Relaxed structures from a DFT study of these cases:
- isopropoxodimethylaluminium adsorbed on amorphous Al2O3 with 7.2 OH per nm²
- the reaction AlMe2(OiPr) → AlC5H13O(H)* (in which the surface's O-H bond parts, with what it took from the surface in brackets; AlMe2(OiPr) = isopropoxodimethylaluminium) on amorphous Al2O3 with 7.2 OH per nm²
- the reaction O-H* + AlMe2(OiPr) → O-AlMe2* + iPrOH (AlMe2(OiPr) = isopropoxodimethylaluminium) on amorphous Al2O3 with 7.2 OH per nm²
- the reaction O-H* + AlMe2(OiPr) → O-AlMe(OiPr)* + CH4 (AlMe2(OiPr) = isopropoxodimethylaluminium) on amorphous Al2O3 with 7.2 OH per nm²

They can include metastable forms and reference structures, such as a clean host or a free molecule. Learned potentials proposed many of the starting structures, and made any amorphous part.

A slab (Al37C2H19O61), relaxed in r2SCAN+rVV10 with the first 52 atoms held:
119
Lattice="10.3634 0 0 -0.0736 10.699 0 0 0 32.5" pbc="T T F"
H 0.559 4.656 6
H 9.607 0.713 6.198
H 5.632 10.403 6.731
O 0.467 5.129 6.828
O 9.748 10.666 6.761
H 9.216 6.821 7.071
O 5.081 10.394 7.52
H 5.85 3.325 7.611
H 1.074 0.032 7.696
O 8.667 6.339 7.703
O 9.895 2.857 7.856
O 7.309 9.059 7.923
O 7.394 1.112 8.008
O 5.21 2.731 8.013
O 2.407 3.369 8.13
Al 9.449 4.684 8.081
Al 1.776 5.05 8.104
O 2.843 6.349 8.106
Al 8.641 10.293 8.097
O 1.708 0.529 8.281
Al 1.059 2.227 8.485
Al 5.694 1.061 8.626
O 7.882 4.029 8.639
O 9.609 8.793 8.656
Al 8.473 2.212 8.85
Al 5.698 9.097 8.78
Al 8.071 7.672 8.858
O 3.776 9.044 9.201
Al 3.864 3.176 9.336
O 0.419 4.942 9.326
O 9.387 0.712 9.424
Al 3.141 7.388 9.432
O 4.031 1.361 9.509
O 6.329 7.542 9.528
Al 2.936 10.63 9.5
O 5.972 10.427 9.972
Al 6.879 4.149 10.114
O 0.801 2.328 10.245
O 5.134 4.168 10.174
Al 10.305 8.272 10.16
O 1.593 7.613 10.329
O 9.011 7.104 10.36
O 7.605 2.534 10.503
O 2.728 4.054 10.619
Al 0.226 0.58 10.739
O 4.096 6.629 10.674
Al 0.954 4.024 10.782
O 1.936 10.629 10.955
O 7.274 5.504 11.122
Al 5.875 6.843 11.183
O 9.971 9.604 11.252
Al 4.009 4.947 11.604
Al 8.888 5.931 11.696
Al 5.936 10.135 11.667
O 10.065 4.556 11.964
Al 8.064 1.797 12.064
Al 1.973 7.265 12.081
O 9.811 1.37 12.206
O 6.35 8.415 12.179
O 7.163 0.392 12.471
O 2.469 5.649 12.571
O 5.224 5.956 12.617
O 4.427 10.525 12.58
O 0.257 7.445 12.678
Al 2.547 10.39 12.684
O 4.512 3.547 12.777
Al 10.064 9.146 12.897
O 2.732 8.53 13.061
O 7.593 3.057 13.176
O 2.315 1.411 13.337
O 8.621 5.943 13.506
O 0.871 10.221 13.546
Al 0.415 1.221 13.713
Al 3.485 2.586 13.835
Al 5.999 3.279 13.801
Al 9.711 4.385 13.823
Al 7.038 8.508 13.841
O 8.794 8.655 13.989
Al 5.122 0.12 14.243
Al 2.273 5.347 14.312
Al 5.122 6.125 14.317
O 0.326 2.932 14.353
O 5.023 1.86 14.527
O 0.564 5.552 14.549
Al 9.944 7.057 14.468
H 1.253 3.258 14.696
O 2.646 3.745 14.815
O 6.477 7.14 14.788
O 6.537 9.977 14.759
O 9.41 0.941 14.918
O 6.034 4.697 14.91
O 3.479 6.581 14.877
Al 2.815 8.314 14.911
Al 7.629 5.622 15.072
O 3.732 9.938 15.095
O 0.961 8.084 15.225
O 8.644 4.141 15.301
Al 8.01 10.661 15.556
Al 9.113 2.522 15.863
O 8.833 6.739 15.933
H 0.628 8.719 15.873
O 7.53 1.558 16.25
H 8.543 7.581 16.335
H 1.132 0.313 16.66
O 8.543 9.449 16.7
O 3.027 8.43 16.8
H 2.245 1.66 16.909
Al 3.501 10.178 16.902
H 6.895 1.711 16.951
C 2.023 0.63 17.216
O 9.942 2.671 17.348
H 2.604 7.827 17.41
H 0.288 2.08 17.596
H 8.616 9.692 17.625
H 6.016 10.032 17.589
C 5.113 10.522 17.961
H 5.381 0.896 18.076
H 1.749 0.671 18.276
H 4.957 10.149 18.98

A slab (Al37C2H19O61), relaxed in r2SCAN+rVV10 with the first 52 atoms held:
119
Lattice="10.3634 0 0 -0.0736 10.699 0 0 0 32.5" pbc="T T F"
H 0.559 4.656 6
H 9.607 0.713 6.198
H 5.632 10.403 6.731
O 0.467 5.129 6.828
O 9.748 10.666 6.761
H 9.216 6.821 7.071
O 5.081 10.394 7.52
H 5.85 3.325 7.611
H 1.074 0.032 7.696
O 8.667 6.339 7.703
O 9.895 2.857 7.856
O 7.309 9.059 7.923
O 7.394 1.112 8.008
O 5.21 2.731 8.013
O 2.407 3.369 8.13
Al 9.449 4.684 8.081
Al 1.776 5.05 8.104
O 2.843 6.349 8.106
Al 8.641 10.293 8.097
O 1.708 0.529 8.281
Al 1.059 2.227 8.485
Al 5.694 1.061 8.626
O 7.882 4.029 8.639
O 9.609 8.793 8.656
Al 8.473 2.212 8.85
Al 5.698 9.097 8.78
Al 8.071 7.672 8.858
O 3.776 9.044 9.201
Al 3.864 3.176 9.336
O 0.419 4.942 9.326
O 9.387 0.712 9.424
Al 3.141 7.388 9.432
O 4.031 1.361 9.509
O 6.329 7.542 9.528
Al 2.936 10.63 9.5
O 5.972 10.427 9.972
Al 6.879 4.149 10.114
O 0.801 2.328 10.245
O 5.134 4.168 10.174
Al 10.305 8.272 10.16
O 1.593 7.613 10.329
O 9.011 7.104 10.36
O 7.605 2.534 10.503
O 2.728 4.054 10.619
Al 0.226 0.58 10.739
O 4.096 6.629 10.674
Al 0.954 4.024 10.782
O 1.936 10.629 10.955
O 7.274 5.504 11.122
Al 5.875 6.843 11.183
O 9.971 9.604 11.252
Al 4.009 4.947 11.604
Al 8.887 5.931 11.696
Al 5.937 10.135 11.667
O 10.066 4.557 11.964
Al 8.064 1.797 12.064
Al 1.974 7.266 12.081
O 9.811 1.37 12.206
O 6.349 8.415 12.178
O 7.166 0.39 12.471
O 2.47 5.65 12.572
O 5.224 5.956 12.617
O 4.428 10.525 12.58
O 0.259 7.447 12.681
Al 2.548 10.39 12.684
O 4.512 3.547 12.776
Al 10.064 9.148 12.897
O 2.734 8.53 13.061
O 7.592 3.056 13.176
O 2.316 1.412 13.337
O 8.622 5.944 13.505
O 0.872 10.222 13.545
Al 0.416 1.222 13.713
Al 3.485 2.587 13.835
Al 5.999 3.279 13.801
Al 9.713 4.387 13.824
Al 7.037 8.508 13.84
O 8.793 8.659 13.99
Al 5.121 0.12 14.243
Al 2.274 5.348 14.313
Al 5.122 6.125 14.317
O 0.327 2.933 14.351
O 5.022 1.861 14.528
Al 9.946 7.058 14.469
O 0.565 5.552 14.55
H 1.253 3.258 14.696
O 2.648 3.747 14.816
O 6.478 7.14 14.787
O 6.535 9.976 14.758
O 9.412 0.941 14.918
O 6.035 4.697 14.91
O 3.48 6.582 14.878
Al 2.816 8.315 14.911
Al 7.63 5.623 15.07
O 3.727 9.942 15.094
O 0.964 8.084 15.227
O 8.644 4.141 15.299
Al 8.011 10.658 15.55
Al 9.109 2.521 15.863
O 8.834 6.74 15.932
H 0.635 8.705 15.89
O 7.529 1.556 16.246
H 8.544 7.583 16.334
H 1.126 0.309 16.656
O 8.539 9.448 16.699
O 3.035 8.432 16.799
H 2.234 1.658 16.911
H 6.888 1.707 16.942
Al 3.498 10.184 16.901
C 2.014 0.627 17.215
O 9.939 2.675 17.347
H 2.642 7.816 17.416
H 0.29 2.089 17.592
H 8.603 9.692 17.623
H 6.016 10.059 17.581
C 5.11 10.543 17.955
H 5.368 0.919 18.065
H 1.737 0.664 18.275
H 4.961 10.172 18.976

A slab (Al37C4H23O62), relaxed in r2SCAN+rVV10 with the first 52 atoms held:
126
Lattice="10.3634 0 0 -0.0736 10.699 0 0 0 32.5" pbc="T T F"
H 0.559 4.656 6
H 9.607 0.713 6.199
H 5.632 10.403 6.731
O 0.467 5.129 6.829
O 9.748 10.666 6.761
H 9.216 6.821 7.071
O 5.081 10.394 7.52
H 5.85 3.325 7.611
H 1.074 0.032 7.696
O 8.667 6.339 7.703
O 9.895 2.857 7.856
O 7.309 9.059 7.923
O 7.394 1.112 8.008
O 5.21 2.731 8.013
O 2.407 3.369 8.13
Al 9.449 4.684 8.081
Al 1.776 5.05 8.104
O 2.843 6.349 8.106
Al 8.641 10.293 8.097
O 1.708 0.529 8.281
Al 1.059 2.227 8.485
Al 5.694 1.061 8.626
O 7.882 4.029 8.639
O 9.609 8.793 8.656
Al 8.473 2.212 8.85
Al 5.698 9.097 8.78
Al 8.071 7.672 8.858
O 3.776 9.044 9.201
Al 3.864 3.176 9.336
O 0.419 4.942 9.326
O 9.387 0.712 9.424
Al 3.141 7.388 9.432
O 4.031 1.361 9.509
O 6.329 7.542 9.528
Al 2.936 10.63 9.5
O 5.972 10.427 9.972
Al 6.879 4.149 10.114
O 0.801 2.328 10.245
O 5.134 4.168 10.174
Al 10.305 8.272 10.16
O 1.593 7.613 10.329
O 9.011 7.104 10.36
O 7.605 2.534 10.503
O 2.728 4.054 10.619
Al 0.226 0.58 10.739
O 4.096 6.629 10.674
Al 0.954 4.024 10.781
O 1.936 10.629 10.955
O 7.274 5.504 11.122
Al 5.875 6.843 11.183
O 9.971 9.604 11.252
Al 4.009 4.947 11.604
Al 5.898 10.124 11.647
Al 8.886 5.957 11.709
O 10.029 4.535 11.929
Al 8.034 1.818 12.085
Al 1.981 7.256 12.08
O 9.754 1.321 12.224
O 6.379 8.449 12.207
O 4.398 10.533 12.51
O 6.891 0.577 12.57
O 2.47 5.635 12.559
O 5.229 5.973 12.617
O 0.256 7.397 12.642
Al 2.563 10.374 12.684
O 4.53 3.554 12.759
Al 10.099 9.094 12.899
O 2.738 8.517 13.06
O 2.312 1.413 13.334
O 7.712 3.106 13.25
O 8.575 5.942 13.493
O 0.889 10.202 13.519
Al 0.431 1.183 13.705
Al 3.506 2.577 13.827
Al 6.033 3.34 13.775
Al 9.57 4.371 13.75
Al 7.066 8.481 13.896
O 8.817 8.614 13.981
Al 5.36 0.221 14.061
Al 2.244 5.331 14.297
Al 5.107 6.14 14.315
O 0.238 2.9 14.35
O 5.092 1.911 14.5
O 0.524 5.455 14.507
Al 9.91 6.991 14.463
H 1.191 3.257 14.639
O 2.585 3.706 14.776
O 6.655 9.996 14.784
O 6.004 4.706 14.9
O 3.464 6.542 14.871
O 6.436 7.164 14.865
Al 2.824 8.313 14.94
O 3.911 9.962 14.913
O 9.501 0.865 14.999
O 0.968 8.007 15.151
O 8.673 4.173 15.37
Al 7.495 5.698 15.383
Al 9.148 2.479 15.745
Al 8.114 10.558 15.687
O 8.983 6.616 15.948
H 3.917 10.012 15.886
H 0.739 8.392 16.008
O 7.679 1.521 16.35
O 3.014 8.616 16.683
H 8.575 8.528 16.802
O 8.618 9.486 16.906
H 6.991 1.775 16.965
Al 9.335 5.149 17.021
O 9.846 3.232 17.216
H 6.175 3.711 17.345
O 7.485 5.298 17.272
H 4.879 5.812 17.298
H 2.822 7.935 17.327
H 0.044 2.903 17.918
H 1.292 5.731 17.888
C 6.5 4.55 17.982
C 5.297 5.439 18.236
C 0.285 5.791 18.323
H 0.111 6.839 18.581
H 4.512 4.888 18.758
H 5.591 6.298 18.843
H 7.938 3.353 19.077
C 7.094 4.017 19.273
H 0.322 5.225 19.26
H 6.347 3.459 19.84
H 7.445 4.847 19.89

A slab (Al37C4H23O62), relaxed in r2SCAN+rVV10 with the first 52 atoms held:
126
Lattice="10.3634 0 0 -0.0736 10.699 0 0 0 32.5" pbc="T T F"
H 0.559 4.656 6
H 9.607 0.713 6.198
H 5.632 10.403 6.731
O 0.467 5.129 6.828
O 9.748 10.666 6.761
H 9.216 6.821 7.071
O 5.081 10.394 7.52
H 5.85 3.325 7.611
H 1.074 0.032 7.696
O 8.667 6.339 7.703
O 9.895 2.857 7.856
O 7.309 9.059 7.923
O 7.394 1.112 8.008
O 5.21 2.731 8.013
O 2.407 3.369 8.13
Al 9.449 4.684 8.081
Al 1.776 5.05 8.104
O 2.843 6.349 8.106
Al 8.641 10.293 8.097
O 1.708 0.529 8.281
Al 1.059 2.227 8.485
Al 5.694 1.061 8.626
O 7.882 4.029 8.639
O 9.609 8.793 8.656
Al 8.473 2.212 8.85
Al 5.698 9.097 8.78
Al 8.071 7.672 8.858
O 3.776 9.044 9.201
Al 3.864 3.176 9.336
O 0.419 4.942 9.326
O 9.387 0.712 9.424
Al 3.141 7.388 9.432
O 4.031 1.361 9.509
O 6.329 7.542 9.528
Al 2.936 10.63 9.5
O 5.972 10.427 9.972
Al 6.879 4.149 10.114
O 0.801 2.328 10.245
O 5.134 4.168 10.174
Al 10.305 8.272 10.16
O 1.593 7.613 10.329
O 9.011 7.104 10.36
O 7.605 2.534 10.503
O 2.728 4.054 10.619
Al 0.226 0.58 10.739
O 4.096 6.629 10.674
Al 0.954 4.024 10.781
O 1.936 10.629 10.955
O 7.274 5.504 11.122
Al 5.875 6.843 11.183
O 9.971 9.604 11.252
Al 4.009 4.947 11.604
Al 5.898 10.124 11.647
Al 8.886 5.957 11.709
O 10.029 4.534 11.929
Al 8.033 1.818 12.085
Al 1.981 7.256 12.08
O 9.754 1.321 12.224
O 6.379 8.449 12.207
O 4.398 10.533 12.511
O 6.891 0.577 12.569
O 2.47 5.635 12.559
O 5.229 5.973 12.617
O 0.255 7.396 12.64
Al 2.563 10.374 12.684
O 4.53 3.554 12.759
Al 10.099 9.094 12.899
O 2.737 8.517 13.06
O 2.312 1.412 13.334
O 7.712 3.106 13.251
O 8.574 5.941 13.492
O 0.889 10.202 13.519
Al 0.431 1.182 13.706
Al 9.569 4.37 13.749
Al 3.506 2.577 13.826
Al 6.032 3.34 13.775
Al 7.066 8.481 13.896
O 8.817 8.614 13.981
Al 5.359 0.221 14.061
Al 2.244 5.331 14.297
Al 5.107 6.14 14.316
O 0.237 2.899 14.352
O 5.091 1.911 14.5
O 0.524 5.454 14.506
Al 9.909 6.99 14.461
H 1.191 3.257 14.64
O 2.585 3.706 14.776
O 6.655 9.996 14.784
O 6.003 4.706 14.901
O 3.463 6.543 14.871
O 6.436 7.164 14.865
Al 2.821 8.314 14.941
O 3.912 9.961 14.913
O 9.5 0.865 15
O 0.965 8.007 15.148
O 8.674 4.173 15.37
Al 7.496 5.698 15.383
Al 9.148 2.479 15.746
Al 8.113 10.558 15.689
O 8.983 6.617 15.947
H 3.912 10.017 15.886
H 0.731 8.402 15.999
O 7.678 1.522 16.35
O 3.004 8.623 16.683
H 8.582 8.527 16.8
O 8.615 9.485 16.908
H 6.99 1.778 16.965
Al 9.337 5.149 17.02
O 9.845 3.232 17.217
O 7.488 5.299 17.273
H 4.888 5.839 17.306
H 2.769 7.959 17.331
H 6.163 3.725 17.361
H 0.046 2.904 17.917
H 1.297 5.729 17.883
C 6.499 4.565 17.991
C 5.307 5.47 18.244
C 0.291 5.791 18.319
H 0.118 6.84 18.574
H 4.52 4.934 18.777
H 5.617 6.331 18.841
H 7.932 3.362 19.087
C 7.093 4.034 19.283
H 0.328 5.228 19.258
H 6.344 3.484 19.855
H 7.452 4.864 19.895

A slab (Al37C5H27O62), relaxed in r2SCAN+rVV10 with the first 52 atoms held:
131
Lattice="10.3634 0 0 -0.0736 10.699 0 0 0 32.5" pbc="T T F"
H 0.559 4.656 6
H 9.607 0.713 6.198
H 5.632 10.403 6.731
O 0.467 5.129 6.828
O 9.748 10.666 6.761
H 9.216 6.821 7.071
O 5.081 10.394 7.52
H 5.85 3.325 7.611
H 1.074 0.032 7.696
O 8.667 6.339 7.703
O 9.895 2.857 7.856
O 7.309 9.059 7.923
O 7.394 1.112 8.008
O 5.21 2.731 8.013
O 2.407 3.369 8.13
Al 9.449 4.684 8.081
Al 1.776 5.05 8.104
O 2.843 6.349 8.106
Al 8.641 10.293 8.097
O 1.708 0.529 8.281
Al 1.059 2.227 8.485
Al 5.694 1.061 8.626
O 7.882 4.029 8.639
O 9.609 8.793 8.656
Al 8.473 2.212 8.85
Al 5.698 9.097 8.78
Al 8.071 7.672 8.858
O 3.776 9.044 9.201
Al 3.864 3.176 9.336
O 0.419 4.942 9.326
O 9.387 0.712 9.424
Al 3.141 7.388 9.432
O 4.031 1.361 9.509
O 6.329 7.542 9.528
Al 2.936 10.63 9.5
O 5.972 10.427 9.972
Al 6.879 4.149 10.114
O 0.801 2.328 10.245
O 5.134 4.168 10.174
Al 10.305 8.272 10.16
O 1.593 7.613 10.329
O 9.011 7.104 10.36
O 7.605 2.534 10.503
O 2.728 4.054 10.619
Al 0.226 0.58 10.739
O 4.096 6.629 10.674
Al 0.954 4.024 10.782
O 1.936 10.629 10.955
O 7.274 5.504 11.122
Al 5.875 6.843 11.183
O 9.971 9.604 11.252
Al 4.009 4.947 11.604
Al 5.897 10.105 11.645
Al 8.887 5.934 11.701
O 10.061 4.551 11.944
Al 8.013 1.811 12.086
Al 1.997 7.291 12.082
O 9.73 1.304 12.212
O 6.371 8.425 12.206
O 4.387 10.546 12.486
O 6.881 0.551 12.585
O 2.474 5.655 12.558
O 5.241 5.968 12.625
O 0.303 7.483 12.685
Al 2.554 10.396 12.688
O 4.502 3.593 12.798
Al 10.097 9.165 12.908
O 2.773 8.534 13.066
O 7.641 3.083 13.227
O 2.293 1.464 13.296
O 8.656 6.009 13.473
O 0.906 10.252 13.52
Al 0.4 1.241 13.71
Al 3.513 2.555 13.793
Al 6.024 3.356 13.8
Al 9.645 4.424 13.82
Al 7.066 8.42 13.894
Al 5.347 0.221 14.027
O 8.805 8.72 13.991
Al 2.252 5.408 14.288
Al 5.159 6.118 14.332
O 0.133 2.902 14.362
Al 9.942 7.046 14.425
O 5.062 1.908 14.499
O 0.559 5.526 14.548
H 1.62 3.361 14.847
O 2.57 3.717 14.797
O 6.567 9.923 14.759
O 3.504 6.541 14.869
O 6.473 7.121 14.917
Al 2.859 8.34 14.935
O 3.831 10.044 14.893
O 9.498 0.803 15
O 5.991 4.679 14.964
O 1.008 8.051 15.178
O 8.638 4.212 15.356
Al 9.09 2.503 15.596
Al 7.544 5.61 15.587
Al 8.046 10.566 15.557
O 8.909 6.848 15.916
H 3.832 10.141 15.86
O 7.519 1.544 16.07
H 0.841 8.289 16.098
H 6.68 1.868 16.401
H 8.685 7.691 16.36
O 3.126 8.578 16.68
O 8.462 9.476 16.849
H 4.658 5.771 17.081
O 9.619 2.838 17.301
H 0.617 5.698 17.252
H 2.965 7.857 17.29
O 7.405 5.164 17.409
H 6.297 7.662 17.492
H 7.885 9.407 17.61
H 4.985 4.173 17.768
H 9.678 2.103 17.917
C 5.021 5.245 17.966
Al 8.966 4.396 18.154
C 0.121 5.633 18.226
C 6.423 5.681 18.346
C 6.544 7.192 18.448
H 10.205 6.653 18.511
H 7.559 7.47 18.741
H 4.336 5.469 18.786
H 0.858 5.281 18.957
H 5.849 7.574 19.199
H 6.668 5.24 19.314
H 7.463 2.965 19.762
C 8.379 3.562 19.85
H 9.157 2.882 20.219
H 8.209 4.272 20.666

A slab (Al36H14O61), relaxed in r2SCAN+rVV10 with the first 52 atoms held:
111
Lattice="10.3634 0 0 -0.0736 10.699 0 0 0 32.5" pbc="T T F"
H 0.559 4.656 6
H 9.607 0.713 6.198
H 5.632 10.403 6.731
O 0.467 5.129 6.828
O 9.748 10.666 6.761
H 9.216 6.821 7.071
O 5.081 10.394 7.52
H 5.85 3.325 7.611
H 1.074 0.032 7.696
O 8.667 6.339 7.703
O 9.895 2.857 7.856
O 7.309 9.059 7.923
O 7.394 1.112 8.008
O 5.21 2.731 8.013
O 2.407 3.369 8.13
Al 9.449 4.684 8.081
Al 1.776 5.05 8.104
O 2.843 6.349 8.106
Al 8.641 10.293 8.097
O 1.708 0.529 8.281
Al 1.059 2.227 8.485
Al 5.694 1.061 8.626
O 7.882 4.029 8.639
O 9.609 8.793 8.656
Al 8.473 2.212 8.85
Al 5.698 9.097 8.78
Al 8.071 7.672 8.858
O 3.776 9.044 9.201
Al 3.864 3.176 9.336
O 0.419 4.942 9.326
O 9.387 0.712 9.424
Al 3.141 7.388 9.432
O 4.031 1.361 9.509
O 6.329 7.542 9.528
Al 2.936 10.63 9.5
O 5.972 10.427 9.972
Al 6.879 4.149 10.114
O 0.801 2.328 10.245
O 5.134 4.168 10.174
Al 10.305 8.272 10.16
O 1.593 7.613 10.329
O 9.011 7.104 10.36
O 7.605 2.534 10.503
O 2.728 4.054 10.619
Al 0.226 0.58 10.739
O 4.096 6.629 10.674
Al 0.954 4.024 10.782
O 1.936 10.629 10.955
O 7.274 5.504 11.122
Al 5.875 6.843 11.183
O 9.971 9.604 11.252
Al 4.009 4.947 11.604
Al 5.878 10.119 11.639
Al 8.894 5.928 11.706
O 10.07 4.555 11.957
Al 8.005 1.817 12.092
Al 1.99 7.278 12.081
O 9.726 1.315 12.202
O 6.369 8.453 12.196
O 4.381 10.548 12.496
O 6.869 0.554 12.584
O 2.481 5.653 12.569
O 5.236 5.973 12.621
O 0.28 7.436 12.67
Al 2.548 10.401 12.685
O 4.487 3.602 12.809
Al 10.101 9.14 12.903
O 2.748 8.533 13.067
O 7.596 3.123 13.166
O 2.304 1.443 13.302
O 8.628 5.93 13.513
O 0.892 10.244 13.522
Al 0.377 1.231 13.715
Al 3.507 2.551 13.805
Al 6.01 3.352 13.8
Al 9.711 4.348 13.834
Al 7.073 8.518 13.876
Al 5.367 0.239 14.029
O 8.823 8.623 13.965
Al 2.263 5.398 14.301
Al 5.146 6.159 14.324
O 0.225 2.891 14.36
O 5.067 1.917 14.502
O 0.564 5.529 14.548
Al 9.958 7.049 14.46
O 2.594 3.72 14.815
O 6.502 7.154 14.805
O 6.625 9.999 14.794
O 9.429 0.84 14.943
H 1.641 3.346 14.88
O 6.037 4.728 14.932
O 3.501 6.56 14.884
Al 2.853 8.351 14.936
O 3.897 10.001 14.901
Al 7.66 5.625 15.1
O 0.991 8.058 15.177
O 8.647 4.145 15.346
Al 8.045 10.654 15.683
Al 9.282 2.521 15.79
O 8.862 6.752 15.941
H 3.92 10.07 15.872
H 0.819 8.401 16.062
H 8.57 7.595 16.346
O 7.671 1.578 16.368
O 3.045 8.618 16.688
O 8.455 9.39 16.808
H 6.972 1.886 16.944
O 10.274 2.614 17.197
H 3.003 7.878 17.291
H 8.692 9.582 17.714
H 10.317 1.921 17.851

A slab (Al36H14O61), relaxed in r2SCAN+rVV10 with the first 52 atoms held:
111
Lattice="10.3634 0 0 -0.0736 10.699 0 0 0 32.5" pbc="T T F"
H 0.559 4.656 6
H 9.607 0.713 6.198
H 5.632 10.403 6.731
O 0.467 5.129 6.828
O 9.748 10.666 6.761
H 9.216 6.821 7.071
O 5.081 10.394 7.52
H 5.85 3.325 7.611
H 1.074 0.032 7.696
O 8.667 6.339 7.703
O 9.895 2.857 7.856
O 7.309 9.059 7.923
O 7.394 1.112 8.008
O 5.21 2.731 8.013
O 2.407 3.369 8.13
Al 9.449 4.684 8.081
Al 1.776 5.05 8.104
O 2.843 6.349 8.106
Al 8.641 10.293 8.097
O 1.708 0.529 8.281
Al 1.059 2.227 8.485
Al 5.694 1.061 8.626
O 7.882 4.029 8.639
O 9.609 8.793 8.656
Al 8.473 2.212 8.85
Al 5.698 9.097 8.78
Al 8.071 7.672 8.858
O 3.776 9.044 9.201
Al 3.864 3.176 9.336
O 0.419 4.942 9.326
O 9.387 0.712 9.424
Al 3.141 7.388 9.432
O 4.031 1.361 9.509
O 6.329 7.542 9.528
Al 2.936 10.63 9.5
O 5.972 10.427 9.972
Al 6.879 4.149 10.114
O 0.801 2.328 10.245
O 5.134 4.168 10.174
Al 10.305 8.272 10.16
O 1.593 7.613 10.329
O 9.011 7.104 10.36
O 7.605 2.534 10.503
O 2.728 4.054 10.619
Al 0.226 0.58 10.739
O 4.096 6.629 10.674
Al 0.954 4.024 10.782
O 1.936 10.629 10.955
O 7.274 5.504 11.122
Al 5.875 6.843 11.183
O 9.971 9.604 11.252
Al 4.009 4.947 11.604
Al 5.878 10.121 11.641
Al 8.893 5.928 11.705
O 10.069 4.555 11.958
Al 8.005 1.817 12.093
Al 1.992 7.278 12.08
O 9.727 1.315 12.201
O 6.366 8.452 12.194
O 4.38 10.546 12.5
O 6.87 0.554 12.584
O 2.478 5.652 12.567
O 5.235 5.974 12.619
O 0.284 7.436 12.672
Al 2.546 10.4 12.686
O 4.49 3.604 12.811
Al 10.099 9.139 12.901
O 2.75 8.531 13.067
O 7.602 3.12 13.176
O 2.298 1.443 13.297
O 8.628 5.93 13.514
O 0.889 10.24 13.525
Al 0.372 1.226 13.716
Al 3.504 2.549 13.798
Al 6.011 3.342 13.811
Al 9.705 4.349 13.833
Al 7.072 8.515 13.872
Al 5.358 0.233 14.039
O 8.82 8.613 13.955
Al 2.26 5.395 14.298
Al 5.145 6.153 14.322
O 0.223 2.891 14.361
O 5.056 1.912 14.498
Al 9.957 7.052 14.458
O 0.561 5.527 14.555
H 1.613 3.336 14.828
O 2.576 3.713 14.804
O 6.5 7.152 14.803
O 6.617 9.989 14.792
O 9.412 0.844 14.933
O 6.039 4.726 14.934
O 3.501 6.551 14.884
Al 2.854 8.346 14.935
O 3.883 10.001 14.906
Al 7.656 5.632 15.101
O 0.995 8.054 15.178
O 8.652 4.157 15.355
Al 8.027 10.663 15.684
Al 9.245 2.51 15.779
O 8.861 6.762 15.945
H 3.902 10.069 15.878
H 0.858 8.346 16.088
O 7.608 1.603 16.298
H 8.565 7.606 16.346
O 3.036 8.6 16.69
O 8.413 9.418 16.833
H 7.052 1.853 17.035
O 10.151 2.437 17.247
H 3.095 7.855 17.286
H 0.163 3.235 17.617
H 8.957 9.65 17.587
